Relaxed crystal structures

Pd5C3Bi (P-3m1), relaxed in r2SCAN:
{"group": "P-3m1", "cell": {"a": 4.331, "c": 16.923}, "sites": [["Pd", "2c", 0, 0, 0.1966], ["Pd", "2c", 0, 0, 0.3564], ["Pd", "2d", "1/3", "2/3", 0.1401], ["Pd", "2d", "1/3", "2/3", 0.2994], ["Pd", "2d", "1/3", "2/3", 0.7553], ["C", "6g", 0.3329, 0, 0], ["Bi", "2d", "1/3", "2/3", 0.5873]]}

Pd5C3Bi (C2), relaxed in r2SCAN:
{"group": "C2", "cell": {"a": 4.915, "b": 8.524, "c": 49.215, "beta": 90.06}, "sites": [["Pd", "4c", 0.8348, 0, 0.4774], ["Pd", "4c", 0.8314, 0.3316, 0.4772], ["Pd", "4c", 0.8314, 0.6684, 0.4772], ["Bi", "4c", 0.5006, -0.0002, 0.4311], ["Pd", "4c", 0.4982, 0.3336, 0.4301], ["Pd", "4c", 0.4982, 0.6661, 0.4301], ["Pd", "4c", 0.1669, -0.0003, 0.3832], ["Pd", "4c", 0.1649, 0.3297, 0.383], ["Pd", "4c", 0.1649, 0.6697, 0.383], ["Bi", "4c", 0.8325, -0.0005, 0.3362], ["Pd", "4c", 0.8314, 0.3335, 0.3358], ["Pd", "4c", 0.8315, 0.6655, 0.3358], ["Pd", "4c", 0.4992, -0.0007, 0.2887], ["Pd", "4c", 0.4993, 0.3287, 0.2886], ["Pd", "4c", 0.4993, 0.6698, 0.2886], ["Bi", "4c", 0.1691, -0.001, 0.2415], ["Pd", "4c", 0.168, 0.3334, 0.2414], ["Pd", "4c", 0.168, 0.6646, 0.2414], ["Pd", "4c", 0.8328, -0.0012, 0.194], ["Pd", "4c", 0.8365, 0.3298, 0.1943], ["Pd", "4c", 0.8362, 0.6674, 0.1944], ["Bi", "4c", 0.5013, -0.0018, 0.1462], ["Pd", "4c", 0.5037, 0.3316, 0.1485], ["Pd", "4c", 0.5037, 0.665, 0.1483], ["C", "4c", 0.0003, 0.1525, 0.0719], ["C", "4c", 0.0003, 0.9858, 0.0718], ["C", "4c", 0.5003, 0.1526, 0.0718], ["C", "4c", 0.5003, 0.9859, 0.0718], ["C", "4c", 0.2503, 0.2359, 0.0718], ["C", "4c", 0.2504, 0.4025, 0.0718], ["C", "4c", 0.7502, 0.2359, 0.0718], ["C", "4c", 0.7502, 0.4025, 0.0718], ["C", "2a", 0, -0.0135, 0], ["C", "2a", 0, 0.3199, 0], ["C", "2a", 0, 0.4865, 0], ["C", "2a", 0, 0.8199, 0], ["C", "4c", 0.25, 0.2365, 0], ["C", "4c", 0.25, 0.5699, 0]]}

Pd5C3Bi (Amm2), relaxed in r2SCAN:
{"group": "Amm2", "cell": {"a": 4.308, "b": 4.325, "c": 13.417}, "sites": [["Bi", "2a", 0, 0, 0.985], ["C", "2a", 0, 0, 0.1618], ["Pd", "2a", 0, 0, 0.3181], ["Pd", "2a", 0, 0, 0.6512], ["Pd", "2b", 0.5, 0, 0.1897], ["C", "2b", 0.5, 0, 0.3462], ["Pd", "2b", 0.5, 0, 0.4977], ["C", "2b", 0.5, 0, 0.6572], ["Pd", "2b", 0.5, 0, 0.8173]]}

Pd2C (Amm2), relaxed in r2SCAN:
{"group": "Amm2", "cell": {"a": 4.205, "b": 4.311, "c": 12.498}, "sites": [["Pd", "2a", 0, 0, 0.985], ["C", "2a", 0, 0, 0.1376], ["Pd", "2a", 0, 0, 0.3188], ["Pd", "2a", 0, 0, 0.6579], ["Pd", "2b", 0.5, 0, 0.1595], ["C", "2b", 0.5, 0, 0.3457], ["Pd", "2b", 0.5, 0, 0.5016], ["C", "2b", 0.5, 0, 0.6675], ["Pd", "2b", 0.5, 0, 0.8297]]}

Pd5C3Bi (P-3), relaxed in r2SCAN:
{"group": "P-3", "cell": {"a": 4.369, "c": 62.642}, "sites": [["C", "2c", 0, 0, 0.0282], ["C", "2d", "1/3", "2/3", 0.0282], ["C", "2d", "2/3", "1/3", 0.0282], ["C", "6g", 0.3333, 0, 0.0282], ["C", "6g", 0.3333, 0, 0.0848], ["C", "6g", 0.6667, 0, 0.0848], ["Bi", "2d", "2/3", "1/3", 0.1433], ["Pd", "2c", 0, 0, 0.1584], ["Pd", "2d", "1/3", "2/3", 0.1731], ["Pd", "2d", "2/3", "1/3", 0.1876], ["Pd", "2c", 0, 0, 0.2026], ["Pd", "2d", "1/3", "2/3", 0.2162], ["Pd", "2d", "2/3", "1/3", 0.2325], ["Bi", "2c", 0, 0, 0.2484], ["Pd", "2d", "1/3", "2/3", 0.2638], ["Pd", "2d", "2/3", "1/3", 0.2802], ["Pd", "2c", 0, 0, 0.2941], ["Pd", "2d", "1/3", "2/3", 0.3087], ["Pd", "2d", "2/3", "1/3", 0.3226], ["Pd", "2c", 0, 0, 0.3389], ["Bi", "2d", "1/3", "2/3", 0.3545], ["Pd", "2d", "2/3", "1/3", 0.3701], ["Pd", "2c", 0, 0, 0.3865], ["Pd", "2d", "1/3", "2/3", 0.4002], ["Pd", "2d", "2/3", "1/3", 0.4149], ["Pd", "2c", 0, 0, 0.4289], ["Pd", "2d", "1/3", "2/3", 0.4451], ["Bi", "2d", "2/3", "1/3", 0.4606], ["Pd", "2c", 0, 0, 0.4771], ["Pd", "2d", "1/3", "2/3", 0.494]]}

Pd5C3Bi (Cm), relaxed in r2SCAN:
{"group": "Cm", "cell": {"a": 4.916, "b": 8.534, "c": 48.886, "beta": 89.65}, "sites": [["Bi", "2a", 0, 0, 0.147], ["Pd", "4b", 0.0022, 0.3334, 0.1492], ["Pd", "2a", 0.3286, 0, 0.1951], ["Pd", "4b", 0.3322, 0.3312, 0.1954], ["Bi", "2a", 0.6616, 0, 0.2428], ["Pd", "4b", 0.6606, 0.3344, 0.2428], ["Pd", "2a", -0.011, 0, 0.2903], ["Pd", "4b", -0.0107, 0.3292, 0.2903], ["Bi", "2a", 0.319, 0, 0.3379], ["Pd", "4b", 0.3191, 0.3341, 0.3378], ["Pd", "2a", 0.6487, 0, 0.3854], ["Pd", "4b", 0.6485, 0.3294, 0.3854], ["Bi", "2a", -0.0204, 0, 0.4329], ["Pd", "4b", -0.0205, 0.334, 0.4329], ["Pd", "2a", 0.3095, 0, 0.4805], ["Pd", "4b", 0.3097, 0.3294, 0.4805], ["Bi", "2a", 0.6402, 0, 0.528], ["Pd", "4b", 0.6402, 0.334, 0.528], ["Pd", "2a", -0.029, 0, 0.5755], ["Pd", "4b", -0.0291, 0.3294, 0.5755], ["Bi", "2a", 0.3015, 0, 0.6231], ["Pd", "4b", 0.3012, 0.3341, 0.623], ["Pd", "2a", 0.6325, 0, 0.6706], ["Pd", "4b", 0.6322, 0.3295, 0.6705], ["Bi", "2a", -0.0363, 0, 0.7183], ["Pd", "4b", -0.037, 0.3342, 0.7181], ["Pd", "2a", 0.2961, 0, 0.7657], ["Pd", "4b", 0.2946, 0.33, 0.7655], ["Bi", "2a", 0.6285, 0, 0.8143], ["Pd", "4b", 0.6258, 0.3338, 0.8126], ["Pd", "2a", -0.0385, 0, 0.8604], ["Pd", "4b", -0.0467, 0.3303, 0.86], ["C", "4b", 0.0203, 0.0833, 0.9261], ["C", "4b", 0.5203, 0.0833, 0.9261], ["C", "4b", 0.2703, 0.1667, 0.9261], ["C", "4b", 0.7703, 0.1667, 0.9262], ["C", "4b", 0.2673, 0.0833, -0.0008], ["C", "4b", 0.7673, 0.0833, -0.0008], ["C", "4b", 0.0173, 0.1667, -0.0008], ["C", "4b", 0.5173, 0.1667, -0.0008], ["C", "4b", 0.0096, 0.0834, 0.0722], ["C", "4b", 0.5096, 0.0833, 0.0722], ["C", "4b", 0.2596, 0.1667, 0.0722], ["C", "4b", 0.7596, 0.1667, 0.0722]]}

Pd6Bi (R-3m), relaxed in r2SCAN:
{"group": "R-3m", "cell": {"a": 4.511, "c": 19.348}, "sites": [["Bi", "3a", 0, 0, 0], ["Pd", "6c", 0, 0, 0.1426], ["Pd", "6c", 0, 0, 0.2856], ["Pd", "6c", 0, 0, 0.4327]]}

Pd5C3Bi (P312), relaxed in r2SCAN:
{"group": "P312", "cell": {"a": 4.911, "c": 49.375}, "sites": [["Pd", "2g", 0, 0, 0.1475], ["Pd", "2g", 0, 0, 0.2409], ["Pd", "2g", 0, 0, 0.4305], ["Pd", "2h", "1/3", "2/3", 0.1471], ["Pd", "2h", "1/3", "2/3", 0.3358], ["Pd", "2h", "1/3", "2/3", 0.4303], ["Pd", "2i", "2/3", "1/3", 0.241], ["Pd", "2i", "2/3", "1/3", 0.3353], ["Pd", "6l", 0.0026, 0.3334, 0.4773], ["Pd", "6l", 0.0031, 0.3375, 0.617], ["Pd", "6l", 0.3313, 0.0026, 0.8064], ["Pd", "6l", 0.3365, 0.0036, 0.2882], ["C", "1a", 0, 0, 0], ["C", "1e", "2/3", "1/3", 0], ["C", "2h", "1/3", "2/3", 0.0717], ["C", "2i", "2/3", "1/3", 0.0716], ["C", "3j", 0.1667, 0.8333, 0], ["C", "3j", 0.5, 0.5, 0], ["C", "6l", 0.1666, 0.3333, 0.0716], ["C", "6l", 0.3332, 0.1666, 0.0716], ["Bi", "2g", 0, 0, 0.336], ["Bi", "2h", "1/3", "2/3", 0.241], ["Bi", "2i", "2/3", "1/3", 0.1459], ["Bi", "2i", "2/3", "1/3", 0.431]]}

Pd5C3Bi (C2), relaxed in r2SCAN+rVV10:
{"group": "C2", "cell": {"a": 4.907, "b": 8.5, "c": 48.043, "beta": 90.06}, "sites": [["Pd", "4c", 0.8354, -0.0022, 0.477], ["Pd", "4c", 0.8318, 0.3295, 0.4768], ["Pd", "4c", 0.8319, 0.6662, 0.4768], ["Bi", "4c", 0.5014, -0.0022, 0.4298], ["Pd", "4c", 0.4996, 0.3315, 0.429], ["Pd", "4c", 0.4994, 0.6638, 0.429], ["Pd", "4c", 0.1676, -0.0021, 0.3811], ["Pd", "4c", 0.1661, 0.3282, 0.3813], ["Pd", "4c", 0.1659, 0.6678, 0.3811], ["Bi", "4c", 0.8303, -0.0032, 0.3333], ["Pd", "4c", 0.8327, 0.3312, 0.3331], ["Pd", "4c", 0.8316, 0.6644, 0.3331], ["Pd", "4c", 0.4937, -0.0014, 0.2852], ["Pd", "4c", 0.5045, 0.3287, 0.2851], ["Pd", "4c", 0.4982, 0.6633, 0.2851], ["Pd", "4c", 0.165, -0.0024, 0.2371], ["Bi", "4c", 0.1639, 0.3329, 0.2373], ["Pd", "4c", 0.1643, 0.6633, 0.2371], ["Pd", "4c", 0.8342, -0.0005, 0.1891], ["Pd", "4c", 0.8278, 0.3302, 0.1893], ["Pd", "4c", 0.8318, 0.6632, 0.1891], ["Bi", "4c", 0.4995, -0.0024, 0.1406], ["Pd", "4c", 0.4985, 0.3316, 0.1424], ["Pd", "4c", 0.4989, 0.6653, 0.142], ["C", "4c", 0.0001, 0.1625, 0.0697], ["C", "4c", 0.0001, -0.0042, 0.0695], ["C", "4c", 0.5001, 0.1626, 0.0694], ["C", "4c", 0.5001, -0.0041, 0.0694], ["C", "4c", 0.2502, 0.2459, 0.0695], ["C", "4c", 0.2502, 0.4125, 0.0694], ["C", "4c", 0.75, 0.2459, 0.0695], ["C", "4c", 0.7499, 0.4125, 0.0694], ["C", "2a", 0, -0.0041, 0], ["C", "2a", 0, 0.3292, 0], ["C", "2a", 0, 0.4959, 0], ["C", "2a", 0, 0.8292, 0], ["C", "4c", 0.25, 0.2459, 0], ["C", "4c", 0.25, 0.5792, 0]]}

Pd5C3Bi (C2/c), relaxed in r2SCAN:
{"group": "C2/c", "cell": {"a": 36.088, "b": 7.471, "c": 8.61, "beta": 98.67}, "sites": [["Pd", "8f", 0.132, 0.1249, 0.0302], ["Pd", "8f", 0.132, 0.3749, 0.5303], ["Pd", "8f", 0.1589, 0.1249, 0.7479], ["Pd", "8f", 0.159, 0.3749, 0.2479], ["Pd", "8f", 0.1857, 0.125, 0.4668], ["Pd", "8f", 0.1857, 0.375, 0.9668], ["Pd", "8f", 0.2112, 0.125, 0.1801], ["Pd", "8f", 0.2112, 0.375, 0.6801], ["Pd", "8f", 0.2369, 0.125, 0.8937], ["Pd", "8f", 0.2369, 0.375, 0.3937], ["C", "8f", 0, 0, 0.6666], ["C", "8f", 0, 0.1667, 0.4167], ["C", "8f", 0, 0.1667, 0.5833], ["C", "8f", 0, 0.3333, 0.1666], ["C", "8f", 0, 0.3333, 0.6666], ["C", "8f", 0, 0.5, 0.5833], ["Bi", "8f", 0.1053, 0.1251, 0.3112], ["Bi", "8f", 0.1054, 0.3751, 0.8113]]}
